Relaxed structures from a DFT study of interstitial Zn at the As core of the 90° Shockley partial in GaAs (F-43m)

They can include metastable forms and reference structures, such as a clean host or a free molecule. Learned potentials proposed many of the starting structures, and made any amorphous part.

The defect in the dipole's cell (As288Ga288Zn, charge -3, net moment 1 μB), relaxed in r2SCAN:
577
Lattice="19.6274 -19.6999 0.0151 21.968 19.6999 -0.0305 0 0 16.0337" pbc="T T T"
As 20.425 -16.832 0.037
Ga 22.712 -15.998 0.027
As 15.674 -13.53 0.024
As 22.614 -13.541 0.016
Ga 17.995 -12.714 0.023
As 10.975 -10.285 0.024
As 17.968 -10.255 0.015
Ga 13.304 -9.437 0.005
Ga 20.288 -9.437 0.009
As 20.327 -6.982 0.007
Ga 15.701 -6.154 0.004
Ga 22.646 -6.152 -0.001
Ga 8.601 -6.115 0.021
As 8.517 -3.658 0.025
As 15.829 -3.696 -0.001
As 22.765 -3.699 0
Ga 31.791 -3.134 0.011
Ga 3.835 -2.867 0.025
Ga 18.189 -2.882 0.002
As 38.24 -0.453 0.038
As 18.517 -0.438 0
As 21.118 2.855 -0.007
As 35.445 2.854 0.015
Ga 16.629 3.748 -0.006
Ga 37.757 3.715 0.01
As 23.569 6.15 -0.013
As 16.702 6.182 -0.012
Ga 32.929 6.908 0.006
Ga 18.999 6.982 -0.008
Ga 25.894 6.98 -0.015
As 19.028 9.423 -0.006
As 25.943 9.44 -0.012
Ga 21.323 10.257 -0.014
Ga 28.266 10.267 -0.014
As 21.299 12.707 -0.012
As 28.254 12.73 -0.013
Ga 23.596 13.539 -0.011
As 23.506 15.992 -0.008
Ga 18.87 16.767 -0.019
As 32.188 -0.717 0.089
As 3.498 -0.414 0.101
Ga 1.166 0.413 0.063
Ga 7.925 0.403 0.064
Ga 13.877 0.62 0.277
As 34.367 -0.757 1.228
Ga 11.64 0.617 1.312
Ga 12.18 -6.063 1.948
As 12.245 -3.578 1.858
Zn 35.097 -3.046 1.911
As 28.695 -0.44 1.945
As 10.958 2.939 1.897
Ga 8.693 7.021 1.945
Ga 19.269 -15.996 2.045
As 19.159 -13.54 2.029
As 26.036 -13.502 1.993
Ga 14.449 -12.775 2.033
Ga 21.465 -12.718 2.02
As 14.457 -10.286 2.018
As 21.437 -10.262 2.013
As 28.294 -10.252 1.982
Ga 16.791 -9.451 2.022
Ga 30.601 -9.489 1.991
Ga 9.811 -9.401 2.02
Ga 23.74 -9.426 2.008
As 30.589 -7.072 1.993
As 16.837 -6.98 2.024
As 23.774 -6.976 2.004
As 9.832 -6.906 2.016
Ga 32.89 -6.327 2.002
Ga 19.176 -6.164 2.014
Ga 26.083 -6.152 1.993
As 32.889 -3.946 1.994
As 5.048 -3.67 2.033
As 19.303 -3.705 2.02
As 26.178 -3.702 1.991
Ga 21.644 -2.869 2.005
Ga 28.494 -2.897 1.987
Ga 14.684 -2.82 1.983
As 21.924 -0.42 2.01
Ga 31.009 0.34 1.952
Ga 17.488 0.397 2.03
Ga 24.269 0.419 1.974
Ga 39.332 0.434 2.011
As 31.665 2.746 2.007
As 4.231 2.87 2.017
As 17.702 2.855 1.995
As 24.593 2.868 1.98
Ga 20.005 3.685 2
Ga 26.959 3.678 1.953
Ga 6.482 3.758 1.97
Ga 13.201 3.829 1.965
As 34.092 6.012 2.015
As 20.121 6.139 1.995
As 27.06 6.148 1.977
As 13.262 6.248 1.989
Ga 29.409 6.95 1.962
Ga 15.57 6.99 1.991
Ga 22.429 6.975 1.991
As 15.584 9.422 1.986
As 22.475 9.431 1.989
As 29.453 9.436 1.977
Ga 17.875 10.247 1.992
Ga 24.786 10.269 1.991
As 17.844 12.687 1.989
As 24.774 12.727 1.993
Ga 20.128 13.517 1.988
Ga 27.088 13.569 1.996
As 20.04 15.965 1.989
Ga 22.309 16.805 1.992
As 22.012 19.266 2.01
As 16.962 -16.82 2.051
Ga 7.362 -2.789 2.071
As 15.2 -0.409 2.061
Ga 4.681 0.426 2.087
Ga 34.146 3.472 2.051
As 7.061 -0.333 2.213
Ga 34.148 -0.325 3.504
As 11.752 -0.364 3.636
Ga 11.195 -2.754 3.916
Ga 9.851 3.815 3.928
As 9.843 6.246 3.939
Ga 22.715 -15.998 4.041
As 15.661 -13.56 4.04
As 22.61 -13.544 4.026
Ga 17.982 -12.732 4.034
Ga 24.902 -12.709 4.013
As 10.967 -10.275 4.021
As 17.963 -10.273 4.024
As 24.871 -10.259 4.01
Ga 13.292 -9.415 4.014
Ga 20.282 -9.448 4.018
Ga 27.168 -9.44 3.994
As 20.328 -6.991 4.014
As 27.18 -7.002 4
As 13.321 -6.92 3.989
Ga 22.644 -6.152 4.008
Ga 29.484 -6.231 3.998
Ga 15.676 -6.128 4.027
Ga 8.678 -6.007 4.025
As 29.504 -3.797 4.008
As 15.774 -3.659 4.035
As 22.767 -3.7 4.006
As 36.24 -3.718 3.959
As 8.712 -3.499 4.035
Ga 31.805 -3.112 3.971
Ga 3.807 -2.881 4.026
Ga 18.156 -2.866 4.022
Ga 25.087 -2.863 3.997
As 31.872 -0.664 3.982
As 38.318 -0.451 4.018
As 3.476 -0.424 4.032
As 25.345 -0.412 3.992
Ga 1.156 0.409 4.029
Ga 14.048 0.393 4.048
Ga 20.829 0.406 4.037
Ga 27.666 0.425 3.973
As 14.272 2.869 3.953
As 21.131 2.857 4.001
As 28.067 2.866 3.984
As 7.57 3.004 3.998
Ga 16.571 3.673 3.992
Ga 23.462 3.697 3.99
Ga 30.453 3.659 3.967
Ga 37.741 3.683 4.042
As 16.678 6.125 3.988
As 30.548 6.131 3.982
As 23.583 6.158 3.991
Ga 32.904 6.927 3.99
Ga 12.135 7.035 3.993
Ga 18.977 6.954 3.995
Ga 25.912 6.988 3.984
As 19.015 9.405 3.99
As 12.135 9.459 3.989
As 25.966 9.457 3.989
Ga 14.449 10.218 3.996
Ga 21.314 10.237 3.991
Ga 28.296 10.299 3.983
As 14.443 12.64 3.988
As 21.29 12.686 3.987
As 28.313 12.783 3.989
Ga 16.705 13.546 3.986
Ga 23.584 13.523 3.994
As 23.488 15.976 3.994
Ga 18.873 16.775 3.998
As 20.423 -16.837 4.051
As 18.489 -0.421 4.083
As 35.418 2.81 4.127
Ga 8.088 0.618 4.298
Ga 36.099 0.425 4.533
Ga 10.319 0.609 5.334
As 10.936 2.934 5.908
As 19.14 -13.568 6.04
As 26.043 -13.492 6.028
Ga 14.432 -12.788 6.039
Ga 21.45 -12.732 6.033
As 14.452 -10.296 6.017
As 21.427 -10.273 6.024
As 28.319 -10.233 5.993
Ga 16.785 -9.466 6.026
Ga 9.807 -9.4 6.023
Ga 23.732 -9.428 6.012
Ga 30.624 -9.438 6.005
As 16.842 -6.998 6.017
As 23.771 -6.976 6.013
As 30.639 -7.005 6.004
As 9.828 -6.907 6.028
Ga 19.178 -6.175 6.018
Ga 32.951 -6.236 6.001
Ga 12.174 -6.063 6.01
Ga 26.08 -6.147 6.005
As 32.979 -3.8 5.991
As 5.022 -3.704 6.018
As 19.31 -3.718 6.013
As 26.177 -3.694 6.011
As 12.23 -3.574 6.007
Ga 21.649 -2.879 6.013
Ga 28.486 -2.875 6.007
Ga 7.322 -2.814 6.018
As 21.956 -0.43 6.021
As 28.718 -0.417 5.997
Ga 24.273 0.426 6.009
Ga 31.036 0.406 5.972
As 31.593 2.821 5.977
As 4.232 2.877 6.028
As 17.68 2.853 6.005
As 24.583 2.876 6.003
Ga 34.03 3.589 6.044
Ga 13.226 3.723 5.967
Ga 19.999 3.674 6.002
Ga 26.933 3.704 5.997
Ga 6.493 3.766 6.026
As 20.117 6.132 5.998
As 34.049 6.084 6.011
As 13.252 6.171 5.981
As 27.051 6.166 5.998
Ga 15.558 6.95 5.99
Ga 8.708 7.026 5.959
Ga 22.43 6.965 5.997
Ga 29.393 6.981 5.991
As 15.587 9.383 5.985
As 22.472 9.421 5.995
As 29.443 9.457 5.996
Ga 17.875 10.231 5.99
Ga 24.785 10.251 5.995
As 17.848 12.673 5.985
As 24.765 12.707 5.994
Ga 20.139 13.499 5.993
Ga 27.076 13.542 5.991
As 20.058 15.94 5.989
Ga 22.327 16.797 6.007
As 22.091 19.259 6.034
As 16.939 -16.913 6.069
Ga 19.237 -16.029 6.063
Ga 35.279 -3.001 6.066
Ga 14.638 -2.79 6.06
As 6.773 -0.402 6.098
Ga 39.373 0.321 6.076
Ga 4.496 0.414 6.068
Ga 17.306 0.408 6.08
As 14.914 -0.338 6.203
As 35.857 -0.695 6.652
As 10.208 -0.388 7.637
Ga 10.823 -2.778 7.915
As 32.102 -0.488 7.912
Ga 9.864 3.782 7.928
Ga 22.716 -16 8.044
As 15.589 -13.671 8.04
As 22.619 -13.541 8.032
Ga 17.926 -12.791 8.038
Ga 24.9 -12.669 8.019
As 10.961 -10.256 8.038
As 17.935 -10.311 8.032
As 24.88 -10.226 8.014
Ga 20.261 -9.468 8.027
Ga 13.299 -9.436 8.018
Ga 27.185 -9.412 7.994
As 13.35 -6.959 7.993
As 20.314 -7.004 8.026
As 27.213 -6.967 8.003
Ga 15.698 -6.155 8.02
Ga 22.635 -6.162 8.021
Ga 29.522 -6.173 8.002
Ga 8.6 -6.118 8.034
As 8.515 -3.661 8.038
As 15.827 -3.697 8.015
As 22.757 -3.705 8.024
As 29.59 -3.723 7.998
Ga 31.898 -2.955 7.981
Ga 3.841 -2.875 8.042
Ga 18.187 -2.882 8.02
Ga 25.08 -2.862 8.018
As 38.169 -0.531 8.011
As 18.523 -0.438 8.02
As 25.347 -0.41 8.026
Ga 20.847 0.406 8.016
Ga 27.672 0.428 8.025
As 7.625 2.883 8.005
As 21.123 2.856 8.011
As 28.068 2.872 8.01
As 14.349 3 8.004
Ga 37.618 3.511 8.027
Ga 16.633 3.744 8.009
Ga 23.454 3.693 8.016
Ga 30.453 3.672 8.001
As 30.542 6.143 8.006
As 9.834 6.217 7.958
As 16.707 6.177 8.002
As 23.572 6.151 8.008
Ga 12.131 6.999 7.981
Ga 19.002 6.98 8
Ga 25.901 6.974 8.013
Ga 32.892 6.952 8.018
As 12.129 9.43 7.985
As 19.03 9.423 7.996
As 25.943 9.435 8.008
Ga 14.444 10.178 7.984
Ga 21.329 10.249 8.002
Ga 28.268 10.26 8.01
As 14.446 12.598 7.974
As 21.304 12.696 8.001
As 28.253 12.724 8.005
Ga 16.734 13.409 8.036
Ga 23.603 13.527 8.005
As 23.515 15.976 8.008
Ga 18.95 16.761 8.014
As 20.434 -16.848 8.054
As 36.332 -3.875 8.082
As 3.518 -0.421 8.123
Ga 1.19 0.397 8.091
Ga 7.921 0.4 8.08
As 35.146 2.735 8.069
Ga 34.382 0.354 8.202
Ga 13.876 0.619 8.29
Ga 11.638 0.614 9.326
As 12.243 -3.575 9.872
Ga 31.062 0.389 9.907
As 10.958 2.935 9.914
As 16.944 -16.876 10.049
Ga 19.248 -16.017 10.04
As 19.146 -13.56 10.036
As 26.042 -13.496 10.007
Ga 14.44 -12.777 10.04
Ga 21.455 -12.726 10.029
As 14.454 -10.286 10.028
As 21.435 -10.268 10.027
As 28.305 -10.238 9.996
Ga 16.787 -9.454 10.034
Ga 30.612 -9.473 10.004
Ga 9.805 -9.391 10.047
Ga 23.74 -9.424 10.022
As 16.835 -6.983 10.038
As 23.783 -6.973 10.02
As 30.609 -7.045 10.004
As 9.829 -6.899 10.035
Ga 32.925 -6.347 9.985
Ga 19.173 -6.166 10.031
Ga 12.178 -6.059 9.963
Ga 26.094 -6.142 10.01
As 32.911 -3.94 9.964
As 19.299 -3.706 10.037
As 26.201 -3.69 10.012
Ga 21.638 -2.867 10.028
Ga 28.52 -2.874 10.004
Ga 14.682 -2.819 9.998
As 21.924 -0.417 10.044
As 28.753 -0.419 10.034
Ga 17.486 0.398 10.046
Ga 24.271 0.423 10.047
Ga 39.33 0.374 9.981
As 31.616 2.809 10.005
As 4.239 2.87 10.032
As 17.703 2.855 10.014
As 24.592 2.872 10.025
Ga 20.006 3.684 10.018
Ga 26.958 3.683 10.045
Ga 6.488 3.762 9.985
Ga 13.2 3.824 9.981
As 20.122 6.137 10.006
As 34.054 6.106 10.039
As 13.262 6.242 10.005
As 27.058 6.152 10.024
Ga 8.699 7.031 9.959
Ga 15.572 6.977 10.007
Ga 22.431 6.974 10.014
Ga 29.405 6.956 10.036
As 15.588 9.406 10.001
As 22.478 9.43 10.01
As 29.449 9.441 10.019
Ga 17.891 10.196 10.017
Ga 24.789 10.266 10.014
As 17.879 12.625 10.032
As 24.777 12.724 10.014
Ga 20.151 13.494 10.016
Ga 27.091 13.566 10.017
As 20.073 15.937 10.022
Ga 22.338 16.794 10.015
As 22.032 19.245 10.029
As 5.052 -3.674 10.053
Ga 35.149 -3.078 10.061
Ga 7.365 -2.792 10.089
As 15.197 -0.408 10.076
Ga 4.687 0.424 10.111
Ga 34.041 3.619 10.053
As 7.066 -0.336 10.233
As 34.595 -0.68 10.419
As 32.385 -0.674 11.652
As 11.749 -0.364 11.651
Ga 11.195 -2.755 11.934
Ga 9.851 3.813 11.944
As 20.425 -16.835 12.049
Ga 22.717 -15.996 12.048
As 15.67 -13.545 12.042
As 22.614 -13.54 12.035
Ga 17.989 -12.727 12.041
Ga 24.906 -12.702 12.025
As 17.968 -10.267 12.034
As 24.88 -10.25 12.022
Ga 13.296 -9.404 12.025
Ga 20.287 -9.444 12.031
Ga 27.179 -9.425 12.007
As 20.332 -6.988 12.027
As 27.205 -6.983 12.012
As 13.322 -6.912 12.002
Ga 29.512 -6.19 12.01
Ga 15.677 -6.123 12.04
Ga 22.649 -6.149 12.022
Ga 8.679 -6.007 12.049
As 15.771 -3.655 12.05
As 22.773 -3.697 12.019
As 29.55 -3.749 12.019
Ga 31.868 -3.07 11.963
Ga 3.818 -2.877 12.047
Ga 18.153 -2.863 12.038
Ga 25.094 -2.855 12.019
As 25.409 -0.414 12.031
As 38.292 -0.449 12.01
Ga 1.153 0.409 12.049
Ga 36.012 0.437 12.015
As 28.114 2.826 12.046
As 14.27 2.867 11.97
As 21.127 2.86 12.025
As 35.419 2.85 12.001
As 7.569 3.003 12.015
Ga 16.567 3.671 12.01
Ga 23.458 3.7 12.027
Ga 37.738 3.697 12.01
As 16.676 6.122 12.008
As 30.573 6.087 12.043
As 9.841 6.245 11.953
As 23.579 6.161 12.018
Ga 18.982 6.933 12.015
Ga 12.133 7.032 12.007
Ga 25.908 6.995 12.021
Ga 32.905 6.957 12.042
As 19.027 9.375 12.015
As 12.132 9.457 12.003
As 25.965 9.462 12.017
Ga 14.447 10.204 12.006
Ga 21.318 10.232 12.016
Ga 28.296 10.304 12.019
As 14.438 12.627 11.999
As 21.3 12.683 12.02
As 28.314 12.786 12.016
Ga 16.726 13.444 12.023
Ga 23.593 13.524 12.017
As 23.502 15.977 12.021
Ga 18.899 16.781 12.006
As 10.966 -10.254 12.051
As 36.29 -3.821 12.057
As 8.713 -3.498 12.056
As 3.479 -0.422 12.058
As 18.48 -0.418 12.102
Ga 14.045 0.391 12.064
Ga 20.818 0.41 12.06
Ga 27.786 0.356 12.144
Ga 30.519 3.585 12.051
Ga 8.089 0.618 12.317
Ga 10.32 0.609 13.352
Ga 32.655 0.351 13.921
As 10.934 2.935 13.925
As 26.039 -13.492 14.043
Ga 14.488 -12.723 14.044
Ga 21.463 -12.722 14.043
As 14.475 -10.25 14.029
As 21.435 -10.264 14.037
As 28.314 -10.239 14.008
Ga 16.808 -9.438 14.037
Ga 23.738 -9.425 14.024
Ga 30.617 -9.445 14.019
As 16.852 -6.977 14.03
As 23.775 -6.976 14.025
As 30.623 -7.016 14.019
Ga 32.936 -6.266 14.018
Ga 19.187 -6.163 14.031
Ga 26.084 -6.15 14.015
Ga 12.176 -6.064 14.029
As 32.927 -3.84 14.01
As 5.025 -3.698 14.041
As 19.315 -3.709 14.026
As 26.186 -3.707 14.012
As 12.231 -3.575 14.025
Ga 21.654 -2.873 14.024
Ga 35.174 -2.938 14.042
Ga 7.325 -2.81 14.04
Ga 28.469 -2.809 14.007
As 29.092 -0.469 14.013
As 21.958 -0.426 14.032
As 35.009 -0.447 13.964
Ga 24.282 0.417 14.016
As 31.883 2.744 13.999
As 4.226 2.88 14.043
As 17.673 2.852 14.025
As 24.6 2.87 14.023
Ga 34.21 3.648 14.028
Ga 13.224 3.723 13.984
Ga 19.991 3.672 14.023
Ga 26.964 3.694 14.025
Ga 6.489 3.766 14.041
As 20.113 6.128 14.024
As 34.134 6.125 14.026
As 13.249 6.172 13.998
As 27.059 6.16 14.022
Ga 8.704 7.023 13.973
Ga 15.553 6.954 14.009
Ga 22.422 6.968 14.019
Ga 29.408 6.96 14.024
As 15.581 9.389 14.007
As 22.471 9.423 14.02
As 29.451 9.443 14.022
Ga 17.883 10.195 14.011
Ga 24.781 10.259 14.018
As 17.87 12.627 14.012
As 24.766 12.714 14.019
Ga 20.137 13.515 14.015
Ga 27.077 13.55 14.012
As 20.057 15.971 14.015
Ga 22.327 16.815 14.021
As 22.041 19.278 14.045
As 16.954 -16.836 14.059
Ga 19.262 -16.007 14.057
As 19.156 -13.546 14.05
Ga 9.811 -9.4 14.056
As 9.83 -6.907 14.053
Ga 14.637 -2.79 14.078
As 6.774 -0.399 14.119
Ga 4.497 0.418 14.09
Ga 17.296 0.409 14.098
Ga 39.321 0.406 14.053
As 14.907 -0.338 14.22
As 10.212 -0.387 15.656
Ga 10.825 -2.777 15.934
Ga 27.757 0.348 15.873
Ga 35.966 0.452 15.943
Ga 9.863 3.785 15.945
Ga 24.894 -12.677 16.036
As 24.868 -10.238 16.031
Ga 27.17 -9.435 16.013
As 13.353 -6.959 16.012
As 27.184 -7 16.019
Ga 29.486 -6.219 16.026
As 29.488 -3.792 15.997
As 36.278 -3.816 16.01
Ga 25.088 -2.86 16.012
As 25.387 -0.417 16.005
Ga 20.84 0.405 16.023
As 28.131 2.814 15.996
As 7.622 2.886 16.022
As 14.347 3.002 16.022
Ga 30.558 3.553 15.991
Ga 23.448 3.692 16.016
As 30.586 6.064 15.999
As 9.833 6.219 15.975
Ga 12.13 7.005 15.998
As 12.128 9.435 16.002
Ga 14.44 10.205 16.006
As 14.433 12.628 16.009
Ga 16.72 13.47 15.989
